Relaxed structures from a DFT study of the ligand transfer F* + SiCl(CH3)3 → Cl* + SiF(CH3)3, which hands Cl to a top Zn atom (originally bonded to 4 F and 1 O) on fluorinated wurtzite ZnO(10-10), with 11.9 F per nm²

They can include metastable forms and reference structures, such as a clean host or a free molecule. Learned potentials proposed many of the starting structures, and made any amorphous part.

A slab (C3ClF32H9O48SiZn64), relaxed in r2SCAN+rVV10 with the first 72 atoms held:
158
Lattice="12.232 0 0 -5.4269 10.9622 0 0 0 30" pbc="T T F"
F 7.604 2.604 6
F 3.189 5.344 6
F -1.225 8.085 6
F 6.592 10.825 6
F 5.708 0.108 6.566
F 1.293 2.848 6.566
F 9.11 5.589 6.566
F 4.696 8.329 6.566
Zn 0.763 1.065 7.164
Zn 8.58 3.806 7.164
Zn 4.166 6.546 7.164
Zn -0.249 9.287 7.164
Zn 6.806 1.475 7.353
Zn 2.391 4.216 7.353
Zn -2.023 6.957 7.353
Zn 5.794 9.697 7.353
O 2.419 0.333 7.753
O 10.237 3.073 7.753
O 5.822 5.814 7.753
O 1.407 8.554 7.753
F 8.484 0.379 7.923
F 4.069 3.119 7.923
F -0.345 5.86 7.923
F 7.472 8.6 7.923
O 11.643 0.29 8.563
Zn 10.093 1.431 8.645
O 7.228 3.031 8.563
Zn 5.678 4.171 8.645
O 2.813 5.771 8.563
Zn 1.264 6.912 8.645
O -1.601 8.512 8.563
Zn -3.151 9.652 8.645
Zn 3.641 1.34 8.679
Zn -0.774 4.081 8.679
Zn 7.043 6.822 8.679
Zn 2.629 9.562 8.679
F 5.519 0.695 8.988
F 1.105 3.436 8.988
F 8.922 6.176 8.988
F 4.507 8.917 8.988
Zn 12.2 0.006 10.413
Zn 7.785 2.747 10.413
Zn 3.371 5.487 10.413
Zn -1.044 8.228 10.413
O 9.46 1.704 10.505
O 5.045 4.444 10.505
O 0.63 7.185 10.505
O -3.784 9.925 10.505
O 3.331 1.725 10.573
O -1.083 4.466 10.573
O 6.734 7.206 10.573
O 2.319 9.947 10.573
Zn 6.114 0.017 10.766
Zn 1.699 2.757 10.766
Zn -2.716 5.498 10.766
Zn 5.102 8.238 10.766
Zn 9.171 0.023 11.44
Zn 10.832 2.724 11.447
Zn 4.756 2.763 11.44
Zn 0.342 5.504 11.44
Zn 6.417 5.465 11.447
Zn -4.073 8.244 11.44
Zn 2.002 8.205 11.447
Zn -2.412 10.946 11.447
O 0.27 1.677 11.48
O 6.446 1.766 11.519
O 8.087 4.417 11.48
O 2.031 4.507 11.519
O -2.384 7.247 11.519
O 3.673 7.158 11.48
O -0.742 9.898 11.48
O 5.433 9.988 11.519
O 2.494 0.295 13.348
O 8.658 0.392 13.31
Zn 0.797 1.301 13.334
O 10.294 3.033 13.341
O 4.26 3.13 13.323
Zn 8.603 4.059 13.347
O -0.154 5.865 13.308
Zn 4.221 6.812 13.34
O 1.468 8.52 13.34
O 7.647 8.61 13.308
Zn -0.21 9.56 13.348
Zn 6.976 1.413 13.381
Zn 2.579 4.153 13.376
O 5.893 5.763 13.355
Zn -1.829 6.884 13.363
Zn 5.971 9.632 13.376
Zn -0.486 4.106 14.037
Zn 7.321 6.857 14.049
Zn 3.905 1.393 14.091
Zn 2.896 9.603 14.057
O 5.543 0.345 14.227
O 1.14 3.055 14.163
O 8.959 5.823 14.187
O 4.538 8.568 14.213
O 11.682 0.326 14.35
O 7.252 3.078 14.346
O 2.882 5.82 14.323
O -1.577 8.558 14.309
Zn 10.003 1.364 14.416
Zn 1.197 6.835 14.407
Zn -3.248 9.59 14.411
Zn 5.57 4.108 14.47
F -1.081 4.766 15.818
F 6.716 7.52 15.839
F 2.307 10.25 15.849
F 3.312 2.067 15.881
Zn 1.419 2.682 16.062
Zn 9.289 5.433 16.065
Zn 4.83 8.189 16.104
Zn -0.936 8.264 16.138
Zn 0.419 10.949 16.128
Zn 0.096 0.054 16.204
Zn 7.894 2.774 16.195
Zn 3.471 5.543 16.207
O 0.618 7.15 16.24
O 9.456 1.643 16.269
O 5.026 4.409 16.342
O -3.782 9.867 16.274
F 1.713 4.566 16.552
F 6.277 1.752 16.876
F -2.537 7.205 16.861
F 5.292 9.946 16.905
O 8.117 4.43 17.045
O 0.237 1.71 17.073
O 3.596 7.216 17.057
O -0.719 9.864 17.078
Zn 8.028 8.295 17.447
Zn 9.05 0.1 17.475
Zn 0.203 5.599 17.457
Zn 10.808 2.454 17.642
Zn 4.597 2.882 17.632
Zn 6.459 5.157 17.616
Zn 1.925 7.982 17.587
Zn -2.388 10.572 17.659
F 3.706 1.304 18.294
F -0.878 4.229 18.265
F 6.957 6.928 18.269
F 2.536 9.706 18.289
F 9.863 1.235 18.826
F 0.971 6.778 18.805
F -3.377 9.379 18.826
F 5.785 3.829 18.863
Cl 2.73 4.015 19.133
H 4.021 6.937 19.491
H 5.469 6.173 20.157
C 4.439 6.456 20.378
Si 3.433 4.996 20.911
H 1.264 6.132 21.12
H 5.239 3.367 21.229
H 4.466 7.199 21.18
C 4.407 3.725 21.837
C 1.857 5.474 21.757
H 1.257 4.597 22.005
H 3.788 2.874 22.123
H 4.815 4.17 22.749
H 2.085 6.004 22.686

A slab (C3ClF32H9O48SiZn64), relaxed in r2SCAN+rVV10 with the first 72 atoms held:
158
Lattice="12.232 0 0 -5.4269 10.9622 0 0 0 30" pbc="T T F"
F 7.604 2.604 6
F 3.189 5.344 6
F -1.225 8.085 6
F 6.592 10.825 6
F 5.708 0.108 6.566
F 1.293 2.848 6.566
F 9.11 5.589 6.566
F 4.696 8.329 6.566
Zn 0.763 1.065 7.164
Zn 8.58 3.806 7.164
Zn 4.166 6.546 7.164
Zn -0.249 9.287 7.164
Zn 6.806 1.475 7.353
Zn 2.391 4.216 7.353
Zn -2.023 6.957 7.353
Zn 5.794 9.697 7.353
O 2.419 0.333 7.753
O 10.237 3.073 7.753
O 5.822 5.814 7.753
O 1.407 8.554 7.753
F 8.484 0.379 7.923
F 4.069 3.119 7.923
F -0.345 5.86 7.923
F 7.472 8.6 7.923
O 11.643 0.29 8.563
Zn 10.093 1.431 8.645
O 7.228 3.031 8.563
Zn 5.678 4.171 8.645
O 2.813 5.771 8.563
Zn 1.264 6.912 8.645
O -1.601 8.512 8.563
Zn -3.151 9.652 8.645
Zn 3.641 1.34 8.679
Zn -0.774 4.081 8.679
Zn 7.043 6.822 8.679
Zn 2.629 9.562 8.679
F 5.519 0.695 8.988
F 1.105 3.436 8.988
F 8.922 6.176 8.988
F 4.507 8.917 8.988
Zn 12.2 0.006 10.413
Zn 7.785 2.747 10.413
Zn 3.371 5.487 10.413
Zn -1.044 8.228 10.413
O 9.46 1.704 10.505
O 5.045 4.444 10.505
O 0.63 7.185 10.505
O -3.784 9.925 10.505
O 3.331 1.725 10.573
O -1.083 4.466 10.573
O 6.734 7.206 10.573
O 2.319 9.947 10.573
Zn 6.114 0.017 10.766
Zn 1.699 2.757 10.766
Zn -2.716 5.498 10.766
Zn 5.102 8.238 10.766
Zn 9.171 0.023 11.44
Zn 10.832 2.724 11.447
Zn 4.756 2.763 11.44
Zn 0.342 5.504 11.44
Zn 6.417 5.465 11.447
Zn -4.073 8.244 11.44
Zn 2.002 8.205 11.447
Zn -2.412 10.946 11.447
O 0.27 1.677 11.48
O 6.446 1.766 11.519
O 8.087 4.417 11.48
O 2.031 4.507 11.519
O -2.384 7.247 11.519
O 3.673 7.158 11.48
O -0.742 9.898 11.48
O 5.433 9.988 11.519
O 2.494 0.294 13.347
O 8.658 0.392 13.31
Zn 0.797 1.301 13.333
O 10.295 3.033 13.342
O 4.259 3.129 13.323
Zn 8.605 4.059 13.347
O -0.153 5.866 13.308
Zn 4.222 6.813 13.34
O 1.469 8.519 13.339
O 7.646 8.61 13.308
Zn -0.21 9.56 13.348
Zn 6.975 1.413 13.382
Zn 2.58 4.154 13.376
O 5.893 5.762 13.353
Zn -1.828 6.884 13.363
Zn 5.97 9.631 13.377
Zn -0.486 4.107 14.037
Zn 7.321 6.857 14.048
Zn 3.905 1.391 14.091
Zn 2.896 9.603 14.056
O 5.544 0.344 14.229
O 1.141 3.054 14.16
O 8.96 5.823 14.186
O 4.537 8.568 14.214
O 11.683 0.325 14.349
O 7.252 3.078 14.346
O 2.885 5.82 14.324
O -1.577 8.558 14.308
Zn 10.004 1.364 14.417
Zn 1.199 6.835 14.409
Zn -3.249 9.589 14.412
Zn 5.57 4.108 14.468
F -1.082 4.768 15.818
F 6.715 7.516 15.837
F 2.309 10.247 15.849
F 3.311 2.062 15.882
Zn 1.417 2.679 16.059
Zn 9.286 5.434 16.065
Zn 4.828 8.183 16.105
Zn -0.935 8.262 16.138
Zn 0.42 10.947 16.13
Zn 0.095 0.051 16.204
Zn 7.894 2.774 16.195
Zn 3.471 5.54 16.211
O 0.62 7.149 16.241
O 9.456 1.641 16.27
O 5.027 4.405 16.34
O -3.782 9.864 16.273
F 1.707 4.567 16.539
F 6.281 1.748 16.879
F -2.538 7.206 16.86
F 5.291 9.943 16.9
O 8.116 4.43 17.047
O 0.238 1.707 17.071
O 3.599 7.21 17.064
O -0.719 9.862 17.078
Zn 8.026 8.294 17.448
Zn 9.05 0.096 17.475
Zn 0.2 5.598 17.456
Zn 10.809 2.452 17.642
Zn 4.598 2.876 17.627
Zn 6.457 5.156 17.617
Zn 1.928 7.977 17.593
Zn -2.389 10.569 17.659
F 3.715 1.297 18.296
F -0.878 4.226 18.264
F 6.954 6.928 18.267
F 2.536 9.703 18.29
F 9.869 1.227 18.826
F 0.969 6.775 18.806
F -3.382 9.379 18.827
F 5.786 3.823 18.859
Cl 2.729 4.017 19.104
H 4.119 6.857 19.507
H 5.533 6.09 20.242
C 4.496 6.379 20.415
Si 3.455 4.928 20.908
H 1.323 6.128 21.145
H 5.225 3.25 21.195
H 4.487 7.127 21.212
C 4.387 3.6 21.798
C 1.888 5.427 21.76
H 3.743 2.751 22.031
H 1.255 4.562 21.967
H 4.782 3.995 22.738
H 2.123 5.911 22.711

A slab (C3ClF32H9O48SiZn64), relaxed in r2SCAN+rVV10 with the first 72 atoms held:
158
Lattice="12.232 0 0 -5.4269 10.9622 0 0 0 30" pbc="T T F"
F 7.604 2.604 6
F 3.189 5.344 6
F -1.225 8.085 6
F 6.592 10.825 6
F 5.708 0.108 6.566
F 1.293 2.848 6.566
F 9.11 5.589 6.566
F 4.696 8.329 6.566
Zn 0.763 1.065 7.164
Zn 8.58 3.806 7.164
Zn 4.166 6.546 7.164
Zn -0.249 9.287 7.164
Zn 6.806 1.475 7.353
Zn 2.391 4.216 7.353
Zn -2.023 6.957 7.353
Zn 5.794 9.697 7.353
O 2.419 0.333 7.753
O 10.237 3.073 7.753
O 5.822 5.814 7.753
O 1.407 8.554 7.753
F 8.484 0.379 7.923
F 4.069 3.119 7.923
F -0.345 5.86 7.923
F 7.472 8.6 7.923
O 11.643 0.29 8.563
Zn 10.093 1.431 8.645
O 7.228 3.031 8.563
Zn 5.678 4.171 8.645
O 2.813 5.771 8.563
Zn 1.264 6.912 8.645
O -1.601 8.512 8.563
Zn -3.151 9.652 8.645
Zn 3.641 1.34 8.679
Zn -0.774 4.081 8.679
Zn 7.043 6.822 8.679
Zn 2.629 9.562 8.679
F 5.519 0.695 8.988
F 1.105 3.436 8.988
F 8.922 6.176 8.988
F 4.507 8.917 8.988
Zn 12.2 0.006 10.413
Zn 7.785 2.747 10.413
Zn 3.371 5.487 10.413
Zn -1.044 8.228 10.413
O 9.46 1.704 10.505
O 5.045 4.444 10.505
O 0.63 7.185 10.505
O -3.784 9.925 10.505
O 3.331 1.725 10.573
O -1.083 4.466 10.573
O 6.734 7.206 10.573
O 2.319 9.947 10.573
Zn 6.114 0.017 10.766
Zn 1.699 2.757 10.766
Zn -2.716 5.498 10.766
Zn 5.102 8.238 10.766
Zn 9.171 0.023 11.44
Zn 10.832 2.724 11.447
Zn 4.756 2.763 11.44
Zn 0.342 5.504 11.44
Zn 6.417 5.465 11.447
Zn -4.073 8.244 11.44
Zn 2.002 8.205 11.447
Zn -2.412 10.946 11.447
O 0.27 1.677 11.48
O 6.446 1.766 11.519
O 8.087 4.417 11.48
O 2.031 4.507 11.519
O -2.384 7.247 11.519
O 3.673 7.158 11.48
O -0.742 9.898 11.48
O 5.433 9.988 11.519
O 2.481 0.298 13.339
O 8.658 0.388 13.308
Zn 0.802 1.338 13.348
O 10.311 3.034 13.348
O 4.244 3.133 13.31
Zn 8.615 4.041 13.334
O 5.882 5.773 13.342
O -0.155 5.869 13.323
Zn 4.191 6.798 13.346
O 7.665 8.606 13.309
Zn -0.192 9.554 13.34
Zn 6.983 1.41 13.377
Zn 2.56 4.154 13.381
Zn -1.834 6.895 13.376
O 1.478 8.503 13.354
Zn 5.99 9.624 13.362
Zn 7.333 6.847 14.037
Zn 2.907 9.597 14.048
Zn 3.909 1.382 14.056
Zn -0.51 4.132 14.092
O 5.55 0.346 14.215
O 1.129 3.084 14.227
O 8.959 5.794 14.162
O 4.545 8.563 14.185
O 11.667 0.336 14.308
O 7.269 3.066 14.35
O 2.837 5.819 14.345
O -1.53 8.561 14.324
Zn 9.994 1.368 14.413
Zn 5.589 4.104 14.416
Zn -3.215 9.575 14.407
Zn 1.155 6.849 14.469
F 3.323 2.026 15.85
F 6.736 7.507 15.818
F 2.302 10.255 15.84
F -1.102 4.799 15.884
Zn 0.076 0.04 16.137
Zn 1.431 2.723 16.128
Zn 9.237 5.42 16.061
Zn 4.872 8.173 16.063
Zn 0.415 10.924 16.106
Zn 7.913 2.792 16.205
Zn 3.48 5.516 16.194
Zn -0.942 8.281 16.212
O -3.795 9.89 16.238
O 9.462 1.641 16.275
O 5.041 4.382 16.268
O 0.612 7.144 16.341
F -2.706 7.307 16.539
F 6.303 1.722 16.902
F 1.865 4.488 16.872
F 5.28 9.944 16.86
O 3.702 7.171 17.046
O 0.296 1.637 17.079
O 8.055 4.449 17.074
O -0.815 9.951 17.065
Zn 9.038 0.067 17.449
Zn 4.633 2.838 17.473
Zn 8.019 8.337 17.454
Zn 6.392 5.193 17.64
Zn 0.186 5.613 17.629
Zn 2.042 7.894 17.617
Zn -2.489 10.722 17.586
Zn 10.857 2.345 17.659
F 3.549 1.48 18.289
F -0.697 4.034 18.298
F 6.942 6.966 18.264
F 2.535 9.666 18.272
F 9.875 1.147 18.825
F 5.445 3.973 18.824
F -3.441 9.515 18.801
F 1.376 6.56 18.859
Cl -1.686 6.746 19.105
H -0.366 9.647 19.5
H 1.068 8.882 20.201
C 0.032 9.161 20.396
Si -0.981 7.694 20.9
H -3.139 8.849 21.135
H 0.857 6.099 21.218
H 0.034 9.902 21.2
C -2.56 8.158 21.75
C -0.018 6.395 21.799
H -0.628 5.51 21.989
H -3.174 7.279 21.955
H -2.337 8.646 22.702
H 0.323 6.786 22.762
